Relaxed surfaces of BiCd6Sn12Mg6P23 (P1)

Miller indices refer to the conventional cell with roughly a = 10.9 Å, b = 11.8 Å, c = 11.5 Å, alpha = 90.0°, beta = 58.3°, gamma = 74.3°. A slab's termination, or an adsorbate's site, needn't be the most stable one. Unless it was free, the lattice is the bulk crystal's, which may come from another functional.

A (001) slab (2 Bi, 12 Cd, 12 Mg, 46 P and 24 Sn atoms), relaxed in r2SCAN with the first 52 atoms held:
96
Lattice="11.0295 0 0 -3.1974 11.4855 0 0 0 33.578" pbc="T T F"
Cd 4.785 1.362 11.811
Cd 3.175 7.118 11.753
P 6.386 3.353 12.16
P 4.782 9.097 12.166
Sn 8.697 2.473 12.56
Sn 7.098 8.159 12.56
P -0.747 4.409 12.946
P -2.339 10.105 12.883
Sn 1.608 3.583 13.359
Sn -0.012 9.28 13.429
P 3.156 5.521 13.788
P 1.534 11.239 13.845
Mg 5.498 4.609 14.168
Mg 3.915 10.365 14.207
P 7.014 6.591 14.542
P 8.586 0.946 14.56
Cd -0.016 0.198 14.719
Cd 9.402 5.728 14.997
P 1.609 2.07 15.378
P -0.003 7.704 15.408
Sn 3.919 1.109 15.814
Sn 2.317 6.802 15.791
P 5.488 3.054 16.19
P 3.864 8.749 16.189
Sn 7.835 2.211 16.623
Sn 6.176 7.823 16.585
Bi 7.994 9.945 16.955
P 9.379 4.164 17.057
Mg 0.719 3.296 17.445
Mg -0.495 8.929 17.547
P 2.251 5.299 17.83
P 0.724 11.123 17.871
Cd 3.109 10.149 18.243
Cd 4.632 4.364 18.253
P 7.818 0.713 18.656
P 6.209 6.364 18.655
Sn 8.552 5.489 19.048
Sn 6.945 11.344 19.167
P 0.719 1.779 19.499
P -0.878 7.408 19.5
Sn 3.047 0.881 19.897
Sn 1.467 6.572 19.874
P 4.587 2.831 20.328
P 2.987 8.557 20.287
Mg 6.959 1.987 20.664
Mg 5.374 7.721 20.663
P 8.497 3.981 21.083
P 6.878 9.748 21.123
Cd -0.147 3.085 21.537
Cd -1.757 8.841 21.478
P 1.454 5.075 21.885
P -0.15 10.82 21.891
Bi 0.785 7.144 7.412
P 3.012 1.633 7.842
P 7.039 3.822 7.891
P 5.266 9.513 7.86
Mg 5.55 1.828 8.226
Mg 3.626 7.572 8.162
P -1.051 11.343 8.68
Cd 9.291 3.19 8.814
P 0.283 4.907 8.847
Cd 6.973 8.16 8.875
Sn 0.774 9.563 9.297
Sn 2.425 3.658 9.388
P 4.005 5.643 9.755
P 2.475 11.4 9.828
Sn 6.354 4.771 10.067
Sn 4.813 10.607 10.087
P 9.541 1.169 10.522
P 7.952 6.734 10.611
Mg 0.882 0.283 10.883
Mg -0.601 6.018 10.946
P 0.784 8.09 11.402
P 2.392 2.228 11.466
Sn 3.745 4.131 22.289
Sn 2.152 9.863 22.262
P 6.922 0.346 22.659
P 5.321 6.099 22.665
Sn 7.648 5.244 23.111
Sn 6.036 10.965 23.172
P -0.161 1.397 23.522
P -1.76 7.164 23.483
Mg 2.228 0.619 23.985
Mg 0.626 6.38 23.957
P 2.079 8.434 24.345
Cd 6.148 2.03 24.4
P 3.67 2.688 24.365
Cd 4.558 7.774 24.42
Sn 10.109 3.231 24.983
Sn 8.509 8.957 24.998
P 7.709 3.862 25.243
P 6.111 9.588 25.308
Sn 3.097 4.717 25.855
Sn 1.505 10.45 25.854
P 0.58 4.846 26.039
P -1.012 10.562 26.057

A (001) slab (2 Bi, 12 Cd, 12 Mg, 46 P and 24 Sn atoms), relaxed in r2SCAN with the first 54 atoms held:
96
Lattice="11.0295 0 0 -3.1974 11.4855 0 0 0 33.8723" pbc="T T F"
P 2.399 2.259 11.69
P 0.78 8.026 11.73
Cd 4.785 1.362 12.144
Cd 3.175 7.118 12.085
P 6.386 3.353 12.492
P 4.782 9.097 12.498
Sn 8.697 2.473 12.892
Sn 7.098 8.159 12.892
P -2.339 10.105 13.215
P -0.747 4.409 13.278
Sn 1.608 3.583 13.691
Sn -0.012 9.28 13.761
P 3.156 5.521 14.12
P 1.534 11.239 14.177
Mg 5.498 4.609 14.5
Mg 3.915 10.365 14.539
P 8.586 0.946 14.892
P 7.014 6.591 14.874
Cd -0.016 0.198 15.051
Cd 9.402 5.728 15.329
P 1.609 2.07 15.71
P -0.003 7.704 15.74
Sn 3.919 1.109 16.146
Sn 2.317 6.802 16.123
P 5.488 3.054 16.522
P 3.864 8.749 16.521
Sn 6.176 7.823 16.917
Sn 7.835 2.211 16.955
Bi 7.994 9.945 17.287
P 9.379 4.164 17.389
Mg 0.719 3.296 17.777
Mg -0.495 8.929 17.879
P 2.251 5.299 18.162
P 0.724 11.123 18.203
Cd 4.632 4.364 18.585
Cd 3.109 10.149 18.575
P 7.818 0.713 18.988
P 6.209 6.364 18.987
Sn 8.552 5.489 19.38
Sn 6.945 11.344 19.499
P 0.719 1.779 19.831
P -0.878 7.408 19.833
Sn 3.047 0.881 20.229
Sn 1.467 6.572 20.206
P 2.987 8.557 20.619
P 4.587 2.831 20.66
Mg 6.959 1.987 20.996
Mg 5.374 7.721 20.995
P 8.497 3.981 21.415
P 6.878 9.748 21.455
Cd -1.757 8.841 21.811
Cd -0.147 3.085 21.869
P 1.454 5.075 22.217
P -0.15 10.82 22.223
P 3.242 2.52 7.712
Bi 0.975 7.09 7.697
Sn 1.166 1.143 7.993
P 5.355 9.546 8.225
P 7.221 3.753 8.29
Mg 5.546 1.89 8.532
Mg 3.864 7.551 8.481
Cd 9.516 3.034 9.069
P -1.538 10.426 9.127
P 0.325 4.991 9.221
Cd 7.522 8.742 9.184
Sn 0.766 9.413 9.618
Sn 2.534 3.868 9.692
P 2.344 11.393 10.094
P 4.154 5.72 10.154
Sn 6.497 4.818 10.401
Sn 4.736 10.588 10.392
P 9.516 1.109 10.903
P 7.953 6.855 10.892
Mg 0.88 0.228 11.247
Mg -0.693 6.03 11.294
Sn 2.148 9.849 22.584
Sn 3.703 4.111 22.679
P 6.904 0.347 22.983
P 5.353 6.065 23.022
Sn 7.69 5.208 23.484
Sn 6.026 10.951 23.488
P -0.136 1.297 23.742
P -1.625 7.089 23.882
Mg 2.258 0.682 24.297
Mg 0.849 6.311 24.337
Cd 4.665 7.852 24.672
P 2.168 8.491 24.723
P 3.137 3.012 24.919
Cd 6.34 1.723 25.082
Sn -0.714 3.177 25.202
Sn -2.393 8.959 25.308
P 7.856 3.77 25.614
P 6.231 9.6 25.633
P 1.523 4.207 25.823
Sn 1.574 10.576 26.14
P -0.94 10.628 26.376

A (101) slab (2 Bi, 12 Cd, 12 Mg, 46 P and 24 Sn atoms), relaxed in r2SCAN with the first 54 atoms held:
96
Lattice="11.0393 0 0 -3.2203 11.4791 0 0 0 33.9057" pbc="T T F"
P 2.388 2.303 11.63
P 0.775 8 11.665
Cd 4.754 1.355 12.137
Cd 3.179 7.126 12.063
P 6.361 3.364 12.464
P 4.788 9.099 12.486
Sn 8.694 2.466 12.871
Sn 7.093 8.151 12.886
P -0.806 4.443 13.212
P -2.374 10.089 13.22
Sn 1.56 3.641 13.601
Sn -0.023 9.274 13.701
P 3.141 5.553 14.107
P 1.542 11.207 14.139
Mg 5.495 4.624 14.514
Mg 3.893 10.352 14.504
P 8.571 0.928 14.883
P 7.027 6.637 14.915
Cd 7.605 11.216 15.24
Cd -1.608 5.747 15.289
P -0.026 7.75 15.717
Bi 1.405 1.98 15.873
Sn 2.304 6.847 16.116
Sn 4.04 1.028 16.184
P 5.544 3.028 16.523
P 3.886 8.784 16.519
Sn 7.884 2.209 16.952
Sn 6.209 7.891 16.954
P 9.377 4.207 17.372
P 7.751 9.837 17.398
Mg -0.878 9.039 17.748
Mg 0.633 3.489 18.102
P 2.287 5.368 18.179
P 0.695 10.998 18.205
Cd 4.646 4.351 18.554
Cd 3.08 10.119 18.585
P 7.865 0.674 18.963
P 6.198 6.379 18.966
Sn 8.537 5.52 19.349
Sn 6.954 11.218 19.374
P -0.911 7.452 19.745
P 0.716 1.655 19.845
Sn 3.085 0.833 20.197
Sn 1.438 6.619 20.192
P 4.601 2.806 20.623
P 2.982 8.546 20.625
Mg 6.983 1.964 20.993
Mg 5.344 7.705 20.96
P 8.5 3.993 21.352
P 6.887 9.69 21.387
Cd -1.748 8.816 21.785
Cd -0.173 3.045 21.859
P 1.434 5.054 22.185
P -0.139 10.789 22.207
P 3.162 2.571 7.629
Sn 1.12 1.18 8.021
P 1.371 7.337 8.117
P 7.161 3.768 8.177
P 5.348 9.601 8.191
Mg 5.433 1.92 8.477
Mg 3.907 7.58 8.47
P 0.554 5.589 9.047
Cd 9.008 2.435 9.051
P -1.547 10.415 9.09
Cd 7.5 8.766 9.159
Sn 2.517 3.974 9.603
Sn 0.754 9.421 9.595
P 4.21 5.738 10.123
P 2.318 11.41 10.055
Sn 6.511 4.799 10.365
Sn 4.682 10.53 10.388
P 7.915 6.866 10.849
P 9.535 0.97 10.993
Mg -0.762 6.06 11.208
Mg 0.943 0.206 11.251
Sn 3.709 4.107 22.616
Sn 2.166 9.852 22.583
P 6.903 0.37 23.013
P 5.337 6.065 22.955
Sn 7.676 5.21 23.428
Sn 6.02 10.954 23.417
P -0.095 1.283 23.721
P -1.626 7.069 23.825
Mg 2.293 0.619 24.272
Mg 0.838 6.246 24.33
Cd 4.624 7.832 24.619
P 2.131 8.441 24.691
P 3.241 2.937 24.824
Cd 6.005 1.512 25.21
Sn -2.432 8.927 25.249
Sn -0.549 3.053 25.355
P 6.206 9.576 25.545
P 1.667 4.141 25.814
Bi 7.703 3.786 26.009
Sn 1.498 10.44 26.199
P -1.013 10.573 26.367

A (110) slab (2 Bi, 12 Cd, 12 Mg, 46 P and 24 Sn atoms), relaxed in r2SCAN with the first 45 atoms held:
96
Lattice="11.607 0 0 5.7884 12.6254 0 0 0 29.3831" pbc="T T F"
P 10.124 8.407 11.446
Mg 8.714 2.116 11.48
P 10.108 4.26 11.516
Mg 2.891 6.282 11.475
Sn 8.673 6.33 11.502
P 4.325 8.403 11.509
Mg 8.699 10.523 11.468
Sn 14.488 10.483 11.455
P 10.195 12.592 11.465
Cd 5.788 4.18 13.55
P 13.078 10.564 13.546
P 7.272 2.066 13.587
Sn 11.517 4.318 13.607
P 7.245 6.317 13.58
P 13.053 6.332 13.591
Sn 5.786 8.367 13.574
Cd 11.59 8.456 13.584
P 7.253 10.419 13.581
Cd 17.176 12.354 13.57
Sn 11.618 12.62 13.552
Bi 1.49 1.987 13.746
P 4.328 8.409 15.637
P 10.196 12.553 15.646
Sn 8.679 2.132 15.688
P 10.063 4.248 15.673
P 4.38 4.289 15.728
Mg 8.659 6.345 15.693
Sn 14.483 6.334 15.681
P 10.117 8.437 15.714
Sn 8.689 10.522 15.673
Mg 14.48 10.507 15.663
P 10.075 0.017 15.766
Mg 3.17 2.11 15.983
Cd 5.828 8.436 17.747
Sn 0.026 0.042 17.757
P 1.455 2.129 17.82
P 7.24 2.164 17.772
Sn 5.801 4.25 17.806
Cd 11.57 4.247 17.768
P 7.256 6.29 17.798
P 13.053 6.367 17.768
Sn 11.588 8.426 17.774
P 13.06 10.478 17.755
P 7.265 10.596 17.757
Cd 11.616 12.615 17.827
P 4.502 8.383 6.948
P 10.312 12.594 6.946
P 10.323 4.187 6.967
P 10.308 0.056 7.218
P 4.503 4.28 7.205
P 10.301 8.479 7.218
Mg 3.281 2.05 7.62
Sn 9.164 2.228 7.729
Mg 9.08 6.262 7.664
Sn 3.334 6.435 7.732
Mg 14.873 10.455 7.651
Sn 9.146 10.644 7.731
Cd 11.576 12.561 9.24
P 7.256 2.089 9.346
Sn 5.863 4.213 9.323
Cd 11.532 4.155 9.298
Cd 5.711 8.376 9.27
P 7.234 10.494 9.349
Sn 5.833 12.604 9.346
P 1.477 2.066 9.359
P 7.271 6.308 9.403
P 13.033 6.279 9.357
Sn 11.603 8.376 9.369
P 13.059 10.438 9.388
Sn 3.008 2.084 11.38
P 4.392 4.195 11.383
P 15.9 12.579 11.385
P 10.108 0.011 19.771
P 4.275 4.242 19.817
P 10.096 8.431 19.806
P 4.286 0.032 19.932
Sn 2.877 2.131 19.924
P 10.066 4.187 19.906
Sn 8.701 6.328 19.878
P 4.3 8.391 19.862
Sn 14.516 10.512 19.851
Mg 8.608 2.082 19.974
Mg 14.412 6.309 19.974
Mg 8.64 10.532 19.977
Sn 6.204 8.558 21.449
Cd 6.167 4.246 21.512
Sn 11.986 4.264 21.486
Cd 6.148 12.541 21.497
Sn 6.114 0.269 21.615
Cd 11.883 8.192 21.579
P 7.396 6.439 22.033
P 1.555 2.135 22.066
P 7.395 10.485 22.233
P 7.395 2.188 22.251
P 13.211 6.173 22.25
Bi 13.3 10.544 22.494

A (1-20) slab (3 Bi, 18 Cd, 18 Mg, 69 P and 36 Sn atoms), relaxed in r2SCAN with the first 48 atoms held:
144
Lattice="11.607 0 0 -0.0431 25.2205 0 0 0 25.208" pbc="T T F"
Sn 5.686 25.216 11.438
P 4.275 2.062 11.517
P 10.198 2.117 11.477
Sn 0.012 4.194 11.525
Cd 5.782 4.156 11.528
P 10.13 6.241 11.548
Cd -0.011 8.379 11.509
P 10.123 10.509 11.537
Cd 5.834 12.542 11.547
P 10.057 18.968 11.54
Sn 0.007 20.959 11.524
P 4.276 23.125 11.487
P 4.331 6.304 11.553
Sn 5.791 8.369 11.598
P 4.334 10.432 11.565
Sn -0.013 12.569 11.557
P 10.072 14.595 11.582
P 4.388 14.667 11.572
Sn 5.811 16.754 11.553
P 4.389 18.848 11.629
Cd 5.809 21.028 11.577
P 10.142 22.999 11.562
Cd -0.044 25.158 11.576
Cd 11.369 16.771 11.819
Sn 2.89 2.067 13.634
P 1.451 4.151 13.611
P 7.273 4.199 13.646
Sn 8.679 6.288 13.626
P 1.451 8.377 13.633
P 7.251 8.366 13.648
Sn 2.881 10.467 13.64
Mg 8.664 10.479 13.629
P 1.451 12.554 13.616
Mg 2.892 14.661 13.641
P 7.271 16.739 13.609
P 1.458 20.95 13.596
Mg 2.882 23.079 13.631
Mg 8.989 2.362 13.656
Mg 2.896 6.261 13.674
P 7.262 12.583 13.693
Sn 8.681 14.648 13.681
Sn 2.882 18.866 13.66
Mg 8.673 18.855 13.676
P 7.253 20.947 13.713
Sn 8.775 22.966 13.685
P 1.44 25.186 13.69
Bi 7.309 0.125 13.77
P 1.446 16.774 13.754
P 9.795 14.671 6.998
P 4.277 19.01 7.019
P 4.166 2.167 7.055
P 9.966 6.355 7.07
P 4.195 10.53 7.08
P 9.942 23.165 7.089
P 9.794 18.876 7.197
P 4.174 23.055 7.247
P 10.022 2.021 7.283
P 4.229 6.232 7.299
P 10.015 10.419 7.301
P 4.247 14.584 7.286
Sn 10.967 16.683 7.598
Cd 5.4 0.08 7.731
Sn 5.477 20.966 7.739
Sn 5.392 4.078 7.828
Cd 11.196 4.275 7.787
Sn 11.194 8.273 7.828
Cd 5.426 8.464 7.825
Sn 5.438 12.454 7.8
Cd 11.174 12.706 7.793
Cd 5.396 16.859 7.773
Cd 11.128 21.03 7.756
Sn 11.157 25.095 7.836
Mg 2.93 2.13 9.317
Mg 8.764 6.307 9.347
Mg 2.975 10.499 9.347
Mg 8.738 14.708 9.344
P 1.507 0.011 9.417
Sn 8.686 2.078 9.417
P 7.313 4.201 9.407
Sn 2.907 6.294 9.44
P 1.517 8.406 9.396
Sn 8.697 10.467 9.441
P 7.323 12.585 9.418
Bi 1.459 17.007 9.441
Sn 8.639 18.906 9.425
Mg 3.239 19.199 9.35
P 1.453 20.992 9.446
P 7.29 21.046 9.444
Sn 2.839 23.106 9.393
Mg 8.751 23.136 9.372
P 7.238 25.198 9.441
P 1.486 4.216 9.488
P 1.464 12.543 9.503
Sn 2.959 14.592 9.458
P 7.269 16.789 9.511
P 7.287 8.373 9.559
P 4.33 2.106 15.715
Sn 5.81 4.158 15.737
P 10.162 6.302 15.671
Sn 11.576 8.408 15.722
P 4.351 10.496 15.694
P 10.145 10.51 15.728
Sn 5.774 12.585 15.745
P 10.147 14.697 15.739
P 4.34 18.902 15.72
P 4.373 6.239 15.789
P 4.365 14.701 15.764
Cd 5.89 16.815 15.836
Sn 11.575 16.789 15.827
P 10.162 18.888 15.782
Sn 5.769 20.992 15.774
P 10.202 23.042 15.762
P 4.3 23.065 15.803
Sn -0.019 25.155 15.776
P 10.264 2.08 15.864
Cd 0.141 4.237 15.892
Cd 5.867 8.376 15.891
Cd 0.085 12.606 15.859
Cd 0.129 20.958 15.879
Cd 5.688 25.194 16.221
Sn 8.301 1.913 17.406
Mg 8.37 6.316 17.432
Sn 8.264 10.337 17.365
Sn 2.473 14.601 17.398
Sn 8.254 18.751 17.403
Sn 2.411 22.864 17.433
Mg 2.536 2.03 17.466
Sn 2.575 5.989 17.525
Mg 2.659 10.705 17.521
Mg 8.319 14.713 17.468
Mg 2.566 18.909 17.496
Mg 8.361 23.122 17.481
P 7.14 4.083 17.867
P 7.084 12.49 17.891
P 7.097 20.916 17.909
P 1.285 25.043 17.924
P 1.305 16.735 17.956
P 1.324 4.065 18.22
P 7.133 8.377 18.179
P 1.295 12.671 18.187
P 7.089 16.795 18.169
P 1.278 20.916 18.241
P 7.186 25.186 18.337
Bi 1.171 8.35 18.36
